Relaxed structures from a DFT study of NH2 adsorbed on N-terminated ε-TaN(10-11)

They can include metastable forms and reference structures, such as a clean host or a free molecule. Learned potentials proposed many of the starting structures, and made any amorphous part.

A slab (H2N49Ta48), relaxed in rev-vdW-DF2 with the first 56 atoms held:
99
Lattice="10.7408 0 0 0 10.4199 0 0 0 25" pbc="T T F"
N 3.712 1.023 6
N 9.083 3.628 6
N 3.712 6.233 6
N 9.083 8.838 6
Ta 5.541 0 6.553
Ta 0.17 2.605 6.553
Ta 5.541 5.21 6.553
Ta 0.17 7.815 6.553
Ta 2.224 0 6.961
N 7.594 0.559 6.961
Ta 7.594 2.605 6.961
N 2.224 3.164 6.961
Ta 2.224 5.21 6.961
N 7.594 5.769 6.961
Ta 7.594 7.815 6.961
N 2.224 8.374 6.961
Ta 9.648 0 7.369
Ta 4.277 2.605 7.369
Ta 9.648 5.21 7.369
Ta 4.277 7.815 7.369
N 0.735 1.023 7.922
N 6.106 3.628 7.922
N 0.735 6.233 7.922
N 6.106 8.838 7.922
N 5.292 1.023 8.447
N 10.662 3.628 8.447
N 5.292 6.233 8.447
N 10.662 8.838 8.447
Ta 7.12 0 9
Ta 1.75 2.605 9
Ta 7.12 5.21 9
Ta 1.75 7.815 9
Ta 3.803 0 9.408
N 9.174 0.559 9.408
Ta 9.174 2.605 9.408
N 3.803 3.164 9.408
Ta 3.803 5.21 9.408
N 9.174 5.769 9.408
Ta 9.174 7.815 9.408
N 3.803 8.374 9.408
Ta 0.486 0 9.816
Ta 5.857 2.605 9.816
Ta 0.486 5.21 9.816
Ta 5.857 7.815 9.816
N 2.315 1.023 10.369
N 7.685 3.628 10.369
N 2.315 6.233 10.369
N 7.685 8.838 10.369
N 6.872 1.023 10.894
N 1.501 3.628 10.894
N 6.872 6.233 10.894
N 1.501 8.838 10.894
Ta 8.7 0 11.447
Ta 3.33 2.605 11.447
Ta 8.7 5.21 11.447
Ta 3.33 7.815 11.447
Ta 0.024 2.582 11.849
N 0.013 5.765 11.841
Ta 5.382 10.415 11.843
N 0.01 0.544 11.86
N 5.382 3.167 11.859
Ta 5.394 5.205 11.859
Ta 0.009 7.81 11.855
N 5.385 8.373 11.858
Ta 7.436 2.608 12.273
Ta 2.071 5.206 12.262
Ta 7.442 7.817 12.271
Ta 2.063 10.412 12.267
N 3.899 1.028 12.794
N 9.279 3.617 12.786
N 3.905 6.232 12.794
N 9.258 8.847 12.8
N 8.409 1.002 13.337
N 3.043 3.603 13.336
N 8.439 6.193 13.327
N 3.036 8.81 13.34
Ta 4.982 2.644 13.939
Ta 10.381 5.212 13.902
Ta 4.976 7.851 13.94
Ta 10.339 10.413 13.937
Ta 6.846 0.018 14.255
N 1.623 0.572 14.321
Ta 1.497 2.587 14.264
N 7.016 3.225 14.343
N 1.648 5.804 14.319
Ta 1.463 7.811 14.261
N 6.967 8.449 14.274
Ta 6.901 5.24 14.38
Ta 3.724 0.041 14.591
Ta 9.111 2.632 14.59
Ta 3.735 5.244 14.594
Ta 9.071 7.737 14.664
N 5.361 0.996 15.16
N 0.011 3.586 15.154
N 5.313 6.238 15.184
N 10.711 8.765 15.162
N 7.953 6.527 16.062
H 7.172 6.974 16.557
H 8.469 5.947 16.728

A slab (H2N49Ta48), relaxed in rev-vdW-DF2 with the first 56 atoms held:
99
Lattice="10.7408 0 0 0 10.4199 0 0 0 25" pbc="T T F"
N 3.712 1.023 6
N 9.083 3.628 6
N 3.712 6.233 6
N 9.083 8.838 6
Ta 5.541 0 6.553
Ta 0.17 2.605 6.553
Ta 5.541 5.21 6.553
Ta 0.17 7.815 6.553
Ta 2.224 0 6.961
N 7.594 0.559 6.961
Ta 7.594 2.605 6.961
N 2.224 3.164 6.961
Ta 2.224 5.21 6.961
N 7.594 5.769 6.961
Ta 7.594 7.815 6.961
N 2.224 8.374 6.961
Ta 9.648 0 7.369
Ta 4.277 2.605 7.369
Ta 9.648 5.21 7.369
Ta 4.277 7.815 7.369
N 0.735 1.023 7.922
N 6.106 3.628 7.922
N 0.735 6.233 7.922
N 6.106 8.838 7.922
N 5.292 1.023 8.447
N 10.662 3.628 8.447
N 5.292 6.233 8.447
N 10.662 8.838 8.447
Ta 7.12 0 9
Ta 1.75 2.605 9
Ta 7.12 5.21 9
Ta 1.75 7.815 9
Ta 3.803 0 9.408
N 9.174 0.559 9.408
Ta 9.174 2.605 9.408
N 3.803 3.164 9.408
Ta 3.803 5.21 9.408
N 9.174 5.769 9.408
Ta 9.174 7.815 9.408
N 3.803 8.374 9.408
Ta 0.486 0 9.816
Ta 5.857 2.605 9.816
Ta 0.486 5.21 9.816
Ta 5.857 7.815 9.816
N 2.315 1.023 10.369
N 7.685 3.628 10.369
N 2.315 6.233 10.369
N 7.685 8.838 10.369
N 6.872 1.023 10.894
N 1.501 3.628 10.894
N 6.872 6.233 10.894
N 1.501 8.838 10.894
Ta 8.7 0 11.447
Ta 3.33 2.605 11.447
Ta 8.7 5.21 11.447
Ta 3.33 7.815 11.447
Ta 0.02 2.588 11.848
Ta 5.391 10.405 11.85
N 0.011 0.548 11.852
N 5.377 3.152 11.855
Ta 5.386 5.194 11.852
N 10.739 5.763 11.863
Ta 0.02 7.799 11.855
N 5.386 8.366 11.86
Ta 2.067 0.004 12.261
Ta 7.434 2.6 12.263
Ta 2.05 5.207 12.275
Ta 7.442 7.814 12.274
N 3.906 1.02 12.792
N 9.281 3.625 12.802
N 3.897 6.233 12.799
N 9.269 8.836 12.784
N 8.414 1.002 13.316
N 3.039 3.608 13.341
N 3.053 8.828 13.316
N 8.403 6.198 13.414
Ta 4.97 2.617 13.936
Ta 4.976 7.841 13.931
Ta 10.339 10.41 13.924
Ta 10.336 5.183 13.953
Ta 6.819 5.175 14.245
Ta 1.528 7.83 14.245
Ta 6.875 0.016 14.274
N 1.636 0.575 14.315
Ta 1.501 2.577 14.268
N 6.997 3.17 14.319
N 1.616 5.809 14.338
N 6.991 8.424 14.321
Ta 3.729 0.031 14.596
Ta 9.1 2.59 14.592
Ta 3.72 5.251 14.598
Ta 9.034 7.89 14.643
N 0.042 8.787 15.129
N 5.369 0.978 15.163
N 0.006 3.523 15.169
N 5.366 6.192 15.159
N 9.75 6.276 15.862
H 9.113 5.635 16.345
H 10.533 6.47 16.495

A slab (H2N49Ta48), relaxed in rev-vdW-DF2 with the first 56 atoms held:
99
Lattice="10.7408 0 0 0 10.4199 0 0 0 25" pbc="T T F"
N 3.712 1.023 6
N 9.083 3.628 6
N 3.712 6.233 6
N 9.083 8.838 6
Ta 5.541 0 6.553
Ta 0.17 2.605 6.553
Ta 5.541 5.21 6.553
Ta 0.17 7.815 6.553
Ta 2.224 0 6.961
N 7.594 0.559 6.961
Ta 7.594 2.605 6.961
N 2.224 3.164 6.961
Ta 2.224 5.21 6.961
N 7.594 5.769 6.961
Ta 7.594 7.815 6.961
N 2.224 8.374 6.961
Ta 9.648 0 7.369
Ta 4.277 2.605 7.369
Ta 9.648 5.21 7.369
Ta 4.277 7.815 7.369
N 0.735 1.023 7.922
N 6.106 3.628 7.922
N 0.735 6.233 7.922
N 6.106 8.838 7.922
N 5.292 1.023 8.447
N 10.662 3.628 8.447
N 5.292 6.233 8.447
N 10.662 8.838 8.447
Ta 7.12 0 9
Ta 1.75 2.605 9
Ta 7.12 5.21 9
Ta 1.75 7.815 9
Ta 3.803 0 9.408
N 9.174 0.559 9.408
Ta 9.174 2.605 9.408
N 3.803 3.164 9.408
Ta 3.803 5.21 9.408
N 9.174 5.769 9.408
Ta 9.174 7.815 9.408
N 3.803 8.374 9.408
Ta 0.486 0 9.816
Ta 5.857 2.605 9.816
Ta 0.486 5.21 9.816
Ta 5.857 7.815 9.816
N 2.315 1.023 10.369
N 7.685 3.628 10.369
N 2.315 6.233 10.369
N 7.685 8.838 10.369
N 6.872 1.023 10.894
N 1.501 3.628 10.894
N 6.872 6.233 10.894
N 1.501 8.838 10.894
Ta 8.7 0 11.447
Ta 3.33 2.605 11.447
Ta 8.7 5.21 11.447
Ta 3.33 7.815 11.447
Ta 0.024 2.582 11.849
N 0.013 5.765 11.841
Ta 5.382 10.415 11.843
N 0.01 0.544 11.86
N 5.382 3.167 11.859
Ta 5.394 5.205 11.859
Ta 0.009 7.81 11.855
N 5.385 8.373 11.858
Ta 7.436 2.608 12.273
Ta 2.071 5.206 12.262
Ta 7.442 7.817 12.271
Ta 2.063 10.412 12.266
N 3.899 1.028 12.794
N 9.279 3.617 12.786
N 3.905 6.232 12.794
N 9.258 8.847 12.8
N 8.409 1.002 13.337
N 3.043 3.603 13.336
N 8.44 6.193 13.327
N 3.036 8.81 13.34
Ta 4.982 2.643 13.939
Ta 10.381 5.211 13.901
Ta 4.976 7.85 13.94
Ta 10.339 10.412 13.936
Ta 6.846 0.017 14.255
N 1.623 0.572 14.321
Ta 1.497 2.587 14.264
N 7.016 3.225 14.343
N 1.648 5.803 14.319
Ta 1.463 7.811 14.261
N 6.967 8.449 14.274
Ta 6.901 5.24 14.38
Ta 3.724 0.041 14.591
Ta 9.111 2.632 14.59
Ta 3.735 5.244 14.594
Ta 9.071 7.737 14.664
N 5.361 0.996 15.16
N 0.011 3.586 15.154
N 5.313 6.238 15.184
N 10.711 8.765 15.162
N 7.955 6.526 16.063
H 7.173 6.974 16.557
H 8.472 5.947 16.728
